Relaxed structures from a DFT study of these cases:
- a single Rh adatom on TiN(111), with a full layer of F in the places of the next N
- a 2-atom Rh cluster on TiN(111), with a full layer of F in the places of the next N
- a 3-atom Rh cluster on TiN(111), with a full layer of F in the places of the next N

They can include metastable forms and reference structures, such as a clean host or a free molecule. Learned potentials proposed many of the starting structures, and made any amorphous part.

A slab (F12N36O12RhTi48), relaxed in r2SCAN+rVV10 with the first 48 atoms held:
109
Lattice="10.3475 0 0 -5.1737 8.9612 0 0 0 27.9" pbc="T T F"
O 1.725 0 2
O 6.898 0 2
O -0.862 1.494 2
O 4.311 1.494 2
O 1.725 2.987 2
O 6.898 2.987 2
O -0.862 4.481 2
O 4.311 4.481 2
O -3.449 5.974 2
O 1.725 5.974 2
O -0.862 7.468 2
O 4.311 7.468 2
Ti 3.449 0 2.95
Ti 8.623 0 2.95
Ti 0.862 1.494 2.95
Ti 6.036 1.494 2.95
Ti -1.725 2.987 2.95
Ti 3.449 2.987 2.95
Ti 0.862 4.481 2.95
Ti 6.036 4.481 2.95
Ti -1.725 5.974 2.95
Ti 3.449 5.974 2.95
Ti -4.312 7.468 2.95
Ti 0.862 7.468 2.95
N 0 0 4.17
N 5.174 0 4.17
N 2.587 1.494 4.17
N 7.761 1.494 4.17
N 0 2.987 4.17
N 5.174 2.987 4.17
N -2.587 4.481 4.17
N 2.587 4.481 4.17
N 0 5.974 4.17
N 5.174 5.974 4.17
N -2.587 7.468 4.17
N 2.587 7.468 4.17
Ti 1.725 0 5.389
Ti 6.898 0 5.389
Ti -0.862 1.494 5.389
Ti 4.311 1.494 5.389
Ti 1.725 2.987 5.389
Ti 6.898 2.987 5.389
Ti -0.862 4.481 5.389
Ti 4.311 4.481 5.389
Ti -3.449 5.974 5.389
Ti 1.725 5.974 5.389
Ti -0.862 7.468 5.389
Ti 4.311 7.468 5.389
N 3.456 0.003 6.615
N 0.861 1.501 6.615
N 6.04 1.492 6.633
N 3.451 2.99 6.622
N 8.615 2.991 6.623
N 0.859 4.483 6.633
N 6.037 4.484 6.628
N -1.726 5.968 6.625
N 3.451 5.977 6.628
N -4.308 7.474 6.626
N 0.87 7.463 6.623
N 3.444 8.957 6.625
Ti 2.579 1.48 7.844
Ti -0.007 0.019 7.855
Ti 7.77 1.492 7.88
Ti -0.015 2.987 7.867
Ti 5.194 2.994 7.86
Ti 2.582 4.501 7.86
Ti 7.749 4.476 7.872
Ti -0.006 5.981 7.88
Ti 5.187 5.997 7.856
Ti -2.567 7.471 7.855
Ti 2.589 7.456 7.872
Ti 0.007 8.948 7.867
N 9.476 1.506 9.035
N 4.312 4.481 9.039
N -0.847 7.466 9.035
N 1.732 0.013 9.054
N 6.893 0.03 9.114
N 4.315 1.474 9.079
N 1.706 2.98 9.079
N 6.906 3.016 9.108
N -0.834 4.491 9.115
N 6.864 5.931 9.118
N 1.746 5.995 9.108
N 4.291 7.416 9.118
Ti 3.435 2.963 10.134
Ti -4.293 7.5 10.145
Ti 8.672 0.016 10.151
Ti 0.808 1.477 10.152
Ti 6.035 1.572 10.234
Ti -1.696 2.97 10.17
Ti 0.931 4.519 10.234
Ti -1.736 6.025 10.151
Ti 0.833 7.484 10.17
Ti -1.712 8.905 10.152
Ti 5.92 4.413 10.295
Ti 3.449 5.84 10.295
F 2.526 1.388 11.344
F 0.011 0.01 11.428
F 5.168 0.025 11.425
F 7.836 1.446 11.411
F 0.025 2.995 11.425
F -2.547 4.522 11.364
F -0.079 6.016 11.411
F -2.584 7.482 11.429
F 2.603 7.523 11.364
F 5.301 6.196 11.477
F 5.81 2.909 11.866
F 2.201 4.993 11.866
Rh 3.972 3.894 12.079

A slab (F12N36O12RhTi48, net moment 0.4 μB), relaxed in r2SCAN+rVV10 with the first 48 atoms held:
109
Lattice="10.3475 0 0 -5.1737 8.9612 0 0 0 27.9" pbc="T T F"
O 1.725 0 2
O 6.898 0 2
O -0.862 1.494 2
O 4.311 1.494 2
O 1.725 2.987 2
O 6.898 2.987 2
O -0.862 4.481 2
O 4.311 4.481 2
O -3.449 5.974 2
O 1.725 5.974 2
O -0.862 7.468 2
O 4.311 7.468 2
Ti 3.449 0 2.95
Ti 8.623 0 2.95
Ti 0.862 1.494 2.95
Ti 6.036 1.494 2.95
Ti -1.725 2.987 2.95
Ti 3.449 2.987 2.95
Ti 0.862 4.481 2.95
Ti 6.036 4.481 2.95
Ti -1.725 5.974 2.95
Ti 3.449 5.974 2.95
Ti -4.312 7.468 2.95
Ti 0.862 7.468 2.95
N 0 0 4.17
N 5.174 0 4.17
N 2.587 1.494 4.17
N 7.761 1.494 4.17
N 0 2.987 4.17
N 5.174 2.987 4.17
N -2.587 4.481 4.17
N 2.587 4.481 4.17
N 0 5.974 4.17
N 5.174 5.974 4.17
N -2.587 7.468 4.17
N 2.587 7.468 4.17
Ti 1.725 0 5.389
Ti 6.898 0 5.389
Ti -0.862 1.494 5.389
Ti 4.311 1.494 5.389
Ti 1.725 2.987 5.389
Ti 6.898 2.987 5.389
Ti -0.862 4.481 5.389
Ti 4.311 4.481 5.389
Ti -3.449 5.974 5.389
Ti 1.725 5.974 5.389
Ti -0.862 7.468 5.389
Ti 4.311 7.468 5.389
N 3.458 0.004 6.612
N 0.862 1.513 6.619
N 6.037 1.489 6.616
N -1.727 2.993 6.627
N 3.445 2.992 6.625
N 0.864 4.481 6.635
N 6.038 4.481 6.621
N -1.726 5.969 6.627
N 3.446 5.97 6.625
N 0.862 7.449 6.619
N -4.31 7.472 6.616
N 3.458 8.958 6.613
Ti 2.588 1.481 7.837
Ti 7.769 1.48 7.845
Ti 5.196 2.977 7.838
Ti 5.196 5.986 7.84
Ti -2.579 7.483 7.842
Ti 2.587 7.479 7.835
Ti 0.011 0.018 7.862
Ti -0.008 3.01 7.886
Ti 2.574 4.481 7.92
Ti 7.749 4.48 7.882
Ti -0.008 5.951 7.888
Ti 0.011 8.943 7.861
N 1.736 0.016 9.034
N 4.298 4.481 9.016
N 1.736 8.946 9.036
N -0.856 1.506 9.052
N 4.321 1.49 9.077
N 1.724 3.01 9.148
N 6.858 3.027 9.102
N 6.858 5.934 9.102
N 1.723 5.952 9.148
N -0.855 7.455 9.052
N 4.322 7.47 9.077
N -0.827 4.481 9.152
Ti 8.623 0.024 10.136
Ti 0.863 1.481 10.149
Ti 6.075 1.47 10.137
Ti 8.584 2.965 10.145
Ti -1.764 5.997 10.145
Ti -4.27 7.493 10.137
Ti 0.864 7.479 10.149
Ti -1.727 8.935 10.136
Ti 3.484 3.011 10.22
Ti 3.481 5.95 10.219
Ti 5.826 4.478 10.322
Ti 0.903 4.481 10.507
F 5.172 0.005 11.374
F 2.597 1.415 11.381
F 7.769 1.458 11.405
F -0.15 2.781 11.392
F 7.723 4.48 11.367
F -0.152 6.18 11.392
F -2.579 7.503 11.407
F 2.597 7.546 11.382
F 5.172 8.955 11.376
F 5.377 2.765 11.498
F 5.374 6.193 11.492
Rh 3.065 4.479 11.942
F 1.076 4.484 12.518

A slab (F12N36O12RhTi48), relaxed in RPBE with the first 48 atoms held:
109
Lattice="10.3475 0 0 -5.1737 8.9612 0 0 0 27.9" pbc="T T F"
O 1.725 0 2
O 6.898 0 2
O -0.862 1.494 2
O 4.311 1.494 2
O 1.725 2.987 2
O 6.898 2.987 2
O -0.862 4.481 2
O 4.311 4.481 2
O -3.449 5.974 2
O 1.725 5.974 2
O -0.862 7.468 2
O 4.311 7.468 2
Ti 3.449 0 2.95
Ti 8.623 0 2.95
Ti 0.862 1.494 2.95
Ti 6.036 1.494 2.95
Ti -1.725 2.987 2.95
Ti 3.449 2.987 2.95
Ti 0.862 4.481 2.95
Ti 6.036 4.481 2.95
Ti -1.725 5.974 2.95
Ti 3.449 5.974 2.95
Ti -4.312 7.468 2.95
Ti 0.862 7.468 2.95
N 0 0 4.17
N 5.174 0 4.17
N 2.587 1.494 4.17
N 7.761 1.494 4.17
N 0 2.987 4.17
N 5.174 2.987 4.17
N -2.587 4.481 4.17
N 2.587 4.481 4.17
N 0 5.974 4.17
N 5.174 5.974 4.17
N -2.587 7.468 4.17
N 2.587 7.468 4.17
Ti 1.725 0 5.389
Ti 6.898 0 5.389
Ti -0.862 1.494 5.389
Ti 4.311 1.494 5.389
Ti 1.725 2.987 5.389
Ti 6.898 2.987 5.389
Ti -0.862 4.481 5.389
Ti 4.311 4.481 5.389
Ti -3.449 5.974 5.389
Ti 1.725 5.974 5.389
Ti -0.862 7.468 5.389
Ti 4.311 7.468 5.389
N 3.454 0.006 6.65
N 0.861 1.51 6.654
N 6.037 1.49 6.651
N -1.724 2.992 6.661
N 3.446 2.992 6.659
N 0.864 4.481 6.67
N 6.04 4.481 6.656
N -1.724 5.969 6.661
N 3.446 5.97 6.659
N -4.311 7.471 6.651
N 0.861 7.452 6.654
N 3.453 8.956 6.65
Ti 0.007 0.015 7.915
Ti 2.585 1.492 7.897
Ti 7.768 1.484 7.895
Ti -0.005 3.007 7.94
Ti 5.19 2.976 7.891
Ti 7.747 4.481 7.934
Ti -0.005 5.954 7.941
Ti 5.19 5.986 7.891
Ti -2.579 7.478 7.894
Ti 2.585 7.47 7.896
Ti 0.007 8.946 7.915
Ti 2.573 4.481 7.969
N 1.731 0.007 9.118
N -0.857 1.503 9.128
N 4.301 4.481 9.1
N -0.857 7.459 9.128
N 1.731 8.954 9.119
N 4.317 1.494 9.156
N 1.721 3.01 9.228
N 6.869 3.021 9.174
N -0.828 4.481 9.228
N 6.869 5.94 9.174
N 1.721 5.951 9.227
N 4.317 7.467 9.156
Ti 8.62 0.019 10.236
Ti 0.859 1.479 10.25
Ti 6.063 1.489 10.245
Ti 8.598 2.963 10.244
Ti -1.75 5.999 10.244
Ti -4.284 7.473 10.244
Ti 0.859 7.482 10.25
Ti -1.728 8.941 10.236
Ti 3.472 3.016 10.314
Ti 3.471 5.945 10.313
Ti 5.872 4.479 10.386
Ti 0.919 4.481 10.58
F 5.17 0.011 11.527
F 2.592 1.411 11.535
F -0.151 2.771 11.542
F 7.747 4.481 11.518
F -0.152 6.19 11.542
F 2.592 7.55 11.535
F 5.171 8.95 11.528
F 7.772 1.454 11.551
F -2.576 7.507 11.552
F 5.391 2.791 11.661
F 5.39 6.169 11.658
Rh 3.086 4.48 12.105
F 1.102 4.482 12.688

A slab (F12N36O12RhTi48), relaxed in PBEsol with the first 48 atoms held:
109
Lattice="10.3475 0 0 -5.1737 8.9612 0 0 0 27.9" pbc="T T F"
O 1.725 0 2
O 6.898 0 2
O -0.862 1.494 2
O 4.311 1.494 2
O 1.725 2.987 2
O 6.898 2.987 2
O -0.862 4.481 2
O 4.311 4.481 2
O -3.449 5.974 2
O 1.725 5.974 2
O -0.862 7.468 2
O 4.311 7.468 2
Ti 3.449 0 2.95
Ti 8.623 0 2.95
Ti 0.862 1.494 2.95
Ti 6.036 1.494 2.95
Ti -1.725 2.987 2.95
Ti 3.449 2.987 2.95
Ti 0.862 4.481 2.95
Ti 6.036 4.481 2.95
Ti -1.725 5.974 2.95
Ti 3.449 5.974 2.95
Ti -4.312 7.468 2.95
Ti 0.862 7.468 2.95
N 0 0 4.17
N 5.174 0 4.17
N 2.587 1.494 4.17
N 7.761 1.494 4.17
N 0 2.987 4.17
N 5.174 2.987 4.17
N -2.587 4.481 4.17
N 2.587 4.481 4.17
N 0 5.974 4.17
N 5.174 5.974 4.17
N -2.587 7.468 4.17
N 2.587 7.468 4.17
Ti 1.725 0 5.389
Ti 6.898 0 5.389
Ti -0.862 1.494 5.389
Ti 4.311 1.494 5.389
Ti 1.725 2.987 5.389
Ti 6.898 2.987 5.389
Ti -0.862 4.481 5.389
Ti 4.311 4.481 5.389
Ti -3.449 5.974 5.389
Ti 1.725 5.974 5.389
Ti -0.862 7.468 5.389
Ti 4.311 7.468 5.389
N 3.454 0.005 6.603
N 0.861 1.511 6.607
N 6.037 1.491 6.603
N -1.724 2.992 6.613
N 3.446 2.992 6.611
N 0.864 4.481 6.624
N 6.042 4.481 6.612
N -1.724 5.97 6.613
N 3.446 5.97 6.611
N -4.311 7.47 6.603
N 0.861 7.45 6.607
N 3.453 8.957 6.603
Ti 0.008 0.015 7.832
Ti 2.584 1.489 7.823
Ti 7.766 1.485 7.824
Ti 5.19 2.981 7.823
Ti 5.19 5.981 7.823
Ti -2.582 7.476 7.823
Ti 2.584 7.473 7.823
Ti 0.008 8.947 7.832
Ti -0.004 3.008 7.869
Ti 2.577 4.481 7.885
Ti 7.758 4.481 7.855
Ti -0.004 5.954 7.869
N 1.734 0.009 9.008
N -0.859 1.502 9.02
N 4.317 1.495 9.043
N 4.299 4.481 8.992
N -0.859 7.46 9.02
N 4.317 7.466 9.043
N 1.734 8.952 9.008
N 1.723 3.011 9.117
N 6.869 3.021 9.065
N -0.828 4.481 9.115
N 6.869 5.941 9.065
N 1.723 5.95 9.117
Ti 8.625 0.016 10.093
Ti 0.857 1.475 10.109
Ti 6.059 1.475 10.097
Ti 8.595 2.967 10.108
Ti -1.752 5.994 10.108
Ti -4.288 7.487 10.097
Ti 0.857 7.486 10.109
Ti -1.722 8.945 10.093
Ti 3.477 3.017 10.175
Ti 5.883 4.481 10.231
Ti 3.477 5.945 10.175
Ti 0.896 4.481 10.399
F 5.17 0.012 11.341
F 2.592 1.418 11.342
F 7.733 4.481 11.337
F 2.592 7.544 11.342
F 5.17 8.949 11.341
F 7.765 1.458 11.355
F -0.148 2.765 11.357
F 5.364 2.795 11.443
F -0.148 6.196 11.357
F 5.364 6.166 11.443
F -2.583 7.504 11.355
Rh 3.042 4.481 11.903
F 1.07 4.485 12.435

A slab (F12N36O12Rh2Ti48), relaxed in r2SCAN+rVV10 with the first 48 atoms held:
110
Lattice="10.3475 0 0 -5.1737 8.9612 0 0 0 27.9" pbc="T T F"
O 1.725 0 2
O 6.898 0 2
O -0.862 1.494 2
O 4.311 1.494 2
O 1.725 2.987 2
O 6.898 2.987 2
O -0.862 4.481 2
O 4.311 4.481 2
O -3.449 5.974 2
O 1.725 5.974 2
O -0.862 7.468 2
O 4.311 7.468 2
Ti 3.449 0 2.95
Ti 8.623 0 2.95
Ti 0.862 1.494 2.95
Ti 6.036 1.494 2.95
Ti -1.725 2.987 2.95
Ti 3.449 2.987 2.95
Ti 0.862 4.481 2.95
Ti 6.036 4.481 2.95
Ti -1.725 5.974 2.95
Ti 3.449 5.974 2.95
Ti -4.312 7.468 2.95
Ti 0.862 7.468 2.95
N 0 0 4.17
N 5.174 0 4.17
N 2.587 1.494 4.17
N 7.761 1.494 4.17
N 0 2.987 4.17
N 5.174 2.987 4.17
N -2.587 4.481 4.17
N 2.587 4.481 4.17
N 0 5.974 4.17
N 5.174 5.974 4.17
N -2.587 7.468 4.17
N 2.587 7.468 4.17
Ti 1.725 0 5.389
Ti 6.898 0 5.389
Ti -0.862 1.494 5.389
Ti 4.311 1.494 5.389
Ti 1.725 2.987 5.389
Ti 6.898 2.987 5.389
Ti -0.862 4.481 5.389
Ti 4.311 4.481 5.389
Ti -3.449 5.974 5.389
Ti 1.725 5.974 5.389
Ti -0.862 7.468 5.389
Ti 4.311 7.468 5.389
N 3.452 0.002 6.615
N 8.621 0.016 6.617
N 0.861 1.5 6.628
N 6.032 1.495 6.625
N 3.443 2.991 6.618
N 8.621 2.986 6.63
N 0.863 4.468 6.628
N 6.042 4.48 6.623
N -1.72 5.96 6.622
N 3.446 5.976 6.61
N -4.301 7.479 6.609
N 0.859 7.459 6.621
Ti 5.168 2.99 7.847
Ti 5.175 5.995 7.83
Ti -2.567 7.461 7.845
Ti 2.589 7.48 7.839
Ti 2.604 1.496 7.867
Ti 7.752 1.509 7.879
Ti -0.022 2.989 7.898
Ti 2.604 4.501 7.854
Ti 7.769 4.462 7.898
Ti 0.004 5.957 7.865
Ti 0 8.945 7.862
Ti 5.173 8.948 7.853
N -3.435 5.981 9.041
N 4.319 7.481 9.013
N 6.888 0.006 9.062
N 4.297 1.504 9.077
N 9.451 1.508 9.117
N 1.732 2.985 9.102
N 6.937 2.989 9.135
N -0.856 4.45 9.147
N 4.288 4.468 9.069
N 1.717 5.948 9.089
N -0.865 7.48 9.069
N -3.445 8.955 9.069
Ti 5.998 4.511 10.114
Ti 3.476 6.027 10.119
Ti 6.023 7.447 10.138
Ti 0.858 7.457 10.137
Ti 3.439 8.925 10.143
Ti 3.398 0.06 10.225
Ti 0.857 1.487 10.224
Ti 6.006 1.503 10.156
Ti -1.702 5.994 10.15
Ti 3.412 2.909 10.318
Ti 0.846 4.374 10.307
Ti -1.637 2.994 10.444
F 7.572 4.736 11.345
F 7.661 1.318 11.375
F 5.265 3.058 11.401
F 2.698 4.642 11.366
F 0.011 6.024 11.404
F 5.157 5.989 11.38
F -2.596 7.442 11.372
F 2.57 7.455 11.382
F 5.105 8.823 11.382
F 0.024 8.91 11.395
Rh 2.647 1.648 12.072
Rh 0.455 2.82 12.114
F -1.5 3.184 12.427
F 1.746 2.475 13.774

A slab (F12N36O12Rh2Ti48), relaxed in RPBE with the first 48 atoms held:
110
Lattice="10.3475 0 0 -5.1737 8.9612 0 0 0 27.9" pbc="T T F"
O 1.725 0 2
O 6.898 0 2
O -0.862 1.494 2
O 4.311 1.494 2
O 1.725 2.987 2
O 6.898 2.987 2
O -0.862 4.481 2
O 4.311 4.481 2
O -3.449 5.974 2
O 1.725 5.974 2
O -0.862 7.468 2
O 4.311 7.468 2
Ti 3.449 0 2.95
Ti 8.623 0 2.95
Ti 0.862 1.494 2.95
Ti 6.036 1.494 2.95
Ti -1.725 2.987 2.95
Ti 3.449 2.987 2.95
Ti 0.862 4.481 2.95
Ti 6.036 4.481 2.95
Ti -1.725 5.974 2.95
Ti 3.449 5.974 2.95
Ti -4.312 7.468 2.95
Ti 0.862 7.468 2.95
N 0 0 4.17
N 5.174 0 4.17
N 2.587 1.494 4.17
N 7.761 1.494 4.17
N 0 2.987 4.17
N 5.174 2.987 4.17
N -2.587 4.481 4.17
N 2.587 4.481 4.17
N 0 5.974 4.17
N 5.174 5.974 4.17
N -2.587 7.468 4.17
N 2.587 7.468 4.17
Ti 1.725 0 5.389
Ti 6.898 0 5.389
Ti -0.862 1.494 5.389
Ti 4.311 1.494 5.389
Ti 1.725 2.987 5.389
Ti 6.898 2.987 5.389
Ti -0.862 4.481 5.389
Ti 4.311 4.481 5.389
Ti -3.449 5.974 5.389
Ti 1.725 5.974 5.389
Ti -0.862 7.468 5.389
Ti 4.311 7.468 5.389
N 3.45 0.002 6.647
N 3.447 5.976 6.644
N -4.302 7.479 6.644
N 8.621 0.015 6.651
N 0.861 1.501 6.662
N 6.033 1.496 6.658
N -1.725 2.986 6.664
N 3.444 2.992 6.651
N 0.863 4.468 6.662
N 6.043 4.48 6.656
N -1.72 5.959 6.656
N 0.859 7.46 6.654
Ti 2.601 1.498 7.919
Ti 7.752 1.51 7.933
Ti 5.167 2.992 7.899
Ti 2.602 4.5 7.909
Ti 7.77 4.459 7.949
Ti 0.006 5.957 7.916
Ti 5.176 5.994 7.881
Ti -2.565 7.458 7.896
Ti 2.59 7.48 7.889
Ti -0.002 8.946 7.911
Ti 5.174 8.953 7.906
Ti -0.021 2.988 7.955
N 6.887 0.006 9.138
N 4.295 1.505 9.149
N 4.29 4.471 9.146
N -3.437 5.98 9.119
N -0.864 7.478 9.142
N 4.319 7.481 9.087
N -3.446 8.956 9.142
N 9.453 1.509 9.202
N 1.732 2.984 9.182
N 6.934 2.989 9.216
N -0.857 4.448 9.236
N 1.717 5.95 9.166
Ti 6.004 1.503 10.25
Ti 6.002 4.507 10.213
Ti -1.706 5.997 10.246
Ti 3.474 6.024 10.214
Ti 0.854 7.457 10.234
Ti 6.021 7.454 10.234
Ti 3.441 8.926 10.239
Ti 3.4 0.058 10.314
Ti 0.864 1.492 10.325
Ti 3.415 2.911 10.412
Ti 0.851 4.373 10.409
Ti -1.626 2.986 10.565
F 7.643 1.295 11.521
F 2.709 4.658 11.522
F 7.568 4.755 11.491
F 5.154 5.995 11.522
F -2.595 7.449 11.521
F 2.567 7.452 11.525
F 5.097 8.809 11.534
F 0.019 8.908 11.545
F 5.279 3.059 11.555
F 0.006 6.034 11.554
Rh 2.662 1.626 12.211
Rh 0.456 2.82 12.262
F -1.522 3.162 12.608
F 1.749 2.438 13.967

A slab (F12N36O12Rh2Ti48), relaxed in PBEsol with the first 48 atoms held:
110
Lattice="10.3475 0 0 -5.1737 8.9612 0 0 0 27.9" pbc="T T F"
O 1.725 0 2
O 6.898 0 2
O -0.862 1.494 2
O 4.311 1.494 2
O 1.725 2.987 2
O 6.898 2.987 2
O -0.862 4.481 2
O 4.311 4.481 2
O -3.449 5.974 2
O 1.725 5.974 2
O -0.862 7.468 2
O 4.311 7.468 2
Ti 3.449 0 2.95
Ti 8.623 0 2.95
Ti 0.862 1.494 2.95
Ti 6.036 1.494 2.95
Ti -1.725 2.987 2.95
Ti 3.449 2.987 2.95
Ti 0.862 4.481 2.95
Ti 6.036 4.481 2.95
Ti -1.725 5.974 2.95
Ti 3.449 5.974 2.95
Ti -4.312 7.468 2.95
Ti 0.862 7.468 2.95
N 0 0 4.17
N 5.174 0 4.17
N 2.587 1.494 4.17
N 7.761 1.494 4.17
N 0 2.987 4.17
N 5.174 2.987 4.17
N -2.587 4.481 4.17
N 2.587 4.481 4.17
N 0 5.974 4.17
N 5.174 5.974 4.17
N -2.587 7.468 4.17
N 2.587 7.468 4.17
Ti 1.725 0 5.389
Ti 6.898 0 5.389
Ti -0.862 1.494 5.389
Ti 4.311 1.494 5.389
Ti 1.725 2.987 5.389
Ti 6.898 2.987 5.389
Ti -0.862 4.481 5.389
Ti 4.311 4.481 5.389
Ti -3.449 5.974 5.389
Ti 1.725 5.974 5.389
Ti -0.862 7.468 5.389
Ti 4.311 7.468 5.389
N 3.451 0.002 6.601
N 8.62 0.016 6.604
N 0.861 1.5 6.613
N 6.032 1.495 6.611
N 3.446 2.992 6.607
N 8.621 2.987 6.617
N 0.863 4.469 6.615
N 6.044 4.48 6.609
N -1.72 5.959 6.609
N 3.447 5.977 6.597
N -4.301 7.479 6.597
N 0.858 7.46 6.608
Ti 2.601 1.496 7.838
Ti 5.173 2.991 7.827
Ti 2.602 4.502 7.829
Ti 0.004 5.957 7.842
Ti 5.176 5.993 7.808
Ti -2.567 7.462 7.824
Ti 2.588 7.478 7.816
Ti -0.002 8.948 7.837
Ti 5.172 8.953 7.83
Ti 7.751 1.509 7.857
Ti -0.02 2.988 7.868
Ti 7.77 4.463 7.873
N 6.887 0.005 9.03
N 4.296 1.504 9.043
N 4.29 4.472 9.039
N -3.439 5.982 9.01
N -0.865 7.478 9.036
N 4.32 7.481 8.985
N -3.444 8.958 9.032
N 9.454 1.509 9.081
N 1.733 2.985 9.065
N 6.937 2.99 9.105
N -0.857 4.451 9.119
N 1.716 5.948 9.056
Ti 6.007 1.5 10.116
Ti 6.004 4.508 10.079
Ti -1.714 5.997 10.111
Ti 3.47 6.024 10.076
Ti 0.855 7.458 10.096
Ti 6.028 7.456 10.095
Ti 3.439 8.929 10.1
Ti 3.402 0.055 10.175
Ti 0.863 1.487 10.174
Ti 3.416 2.915 10.262
Ti 0.854 4.378 10.258
Ti -1.642 2.981 10.376
F 7.657 1.311 11.339
F 2.698 4.644 11.332
F 7.564 4.759 11.322
F 5.154 5.996 11.332
F -2.598 7.45 11.337
F 2.57 7.456 11.339
F 5.104 8.825 11.342
F 5.262 3.052 11.363
F 0.004 6.027 11.361
F 0.021 8.915 11.355
Rh 2.629 1.655 12.015
Rh 0.449 2.833 12.055
F -1.503 3.179 12.36
F 1.739 2.493 13.709

A slab (F12N36O12Rh3Ti48), relaxed in r2SCAN+rVV10 with the first 48 atoms held:
111
Lattice="10.3475 0 0 -5.1737 8.9612 0 0 0 27.9" pbc="T T F"
O 1.725 0 2
O 6.898 0 2
O -0.862 1.494 2
O 4.311 1.494 2
O 1.725 2.987 2
O 6.898 2.987 2
O -0.862 4.481 2
O 4.311 4.481 2
O -3.449 5.974 2
O 1.725 5.974 2
O -0.862 7.468 2
O 4.311 7.468 2
Ti 3.449 0 2.95
Ti 8.623 0 2.95
Ti 0.862 1.494 2.95
Ti 6.036 1.494 2.95
Ti -1.725 2.987 2.95
Ti 3.449 2.987 2.95
Ti 0.862 4.481 2.95
Ti 6.036 4.481 2.95
Ti -1.725 5.974 2.95
Ti 3.449 5.974 2.95
Ti -4.312 7.468 2.95
Ti 0.862 7.468 2.95
N 0 0 4.17
N 5.174 0 4.17
N 2.587 1.494 4.17
N 7.761 1.494 4.17
N 0 2.987 4.17
N 5.174 2.987 4.17
N -2.587 4.481 4.17
N 2.587 4.481 4.17
N 0 5.974 4.17
N 5.174 5.974 4.17
N -2.587 7.468 4.17
N 2.587 7.468 4.17
Ti 1.725 0 5.389
Ti 6.898 0 5.389
Ti -0.862 1.494 5.389
Ti 4.311 1.494 5.389
Ti 1.725 2.987 5.389
Ti 6.898 2.987 5.389
Ti -0.862 4.481 5.389
Ti 4.311 4.481 5.389
Ti -3.449 5.974 5.389
Ti 1.725 5.974 5.389
Ti -0.862 7.468 5.389
Ti 4.311 7.468 5.389
N 8.631 0.004 6.621
N 0.856 1.498 6.619
N 6.044 1.496 6.62
N -1.725 2.988 6.625
N 3.441 2.992 6.616
N 0.854 4.486 6.62
N 6.034 4.47 6.62
N -1.727 5.966 6.62
N 3.446 5.974 6.61
N 0.87 7.473 6.62
N 6.035 7.457 6.616
N -1.724 8.959 6.617
Ti 5.176 0.01 7.832
Ti 2.58 1.488 7.822
Ti 7.762 1.478 7.836
Ti 0.017 2.992 7.835
Ti 5.14 2.964 7.837
Ti 2.562 4.487 7.843
Ti 7.742 4.491 7.838
Ti -0.004 6.011 7.835
Ti 5.174 5.951 7.838
Ti -2.584 7.46 7.829
Ti 2.604 7.485 7.846
Ti -5.14 8.942 7.837
N -0.852 1.494 9.026
N 6.895 2.976 9.025
N -0.872 4.489 9.017
N 1.683 0.043 9.089
N 4.367 1.509 9.089
N 1.723 2.986 9.117
N 4.361 4.457 9.07
N 1.683 5.947 9.069
N -3.444 5.971 9.125
N -0.879 7.416 9.092
N 4.303 7.521 9.072
N 1.72 8.955 9.138
Ti 3.445 0.005 10.049
Ti 3.451 5.97 10.093
Ti -1.721 2.994 10.186
Ti 3.454 3.063 10.214
Ti 0.914 7.402 10.246
Ti 5.965 7.428 10.214
Ti 8.595 0.077 10.314
Ti 6.169 1.537 10.337
Ti 0.761 1.588 10.331
Ti 0.816 4.419 10.296
Ti 6.116 4.467 10.31
Ti -1.735 5.857 10.338
F 5.043 0.03 11.283
F 2.648 1.38 11.29
F -2.542 7.591 11.283
F -0.962 1.716 11.503
F 4.868 2.642 11.526
F 7.134 2.978 11.502
F -0.967 4.317 11.49
F -4.737 8.873 11.514
F -0.221 6.51 11.592
F 7.301 0.491 11.835
F 1.103 3.085 11.82
F 7.12 5.389 11.827
Rh 2.659 4.64 12.02
Rh 4.993 5.971 12.023
Rh 2.665 7.314 12.024
